Relaxed structures from a DFT study of gaseous HNC; name: hydrogen isocyanide

They can include metastable forms and fragments. An ion may have rearranged or come apart. Learned potentials proposed many of the starting structures.

The neutral form of the molecule with SMILES [C-]#[NH+] (1 C, 1 H and 1 N atoms, singlet), relaxed in ωB97X-D3(BJ):
3
pbc="F F F"
C 1.109 -0.014 0.014
N -0.055 0.001 -0.001
H -1.053 0.014 -0.013

The cation of the molecule with SMILES [C-]#[NH+] (1 C, 1 H and 1 N atoms, charge +1, doublet), relaxed in ωB97X-D3(BJ):
3
pbc="F F F"
C 1.094 -0.001 0.013
N -0.037 0 0
H -1.058 0.001 -0.013
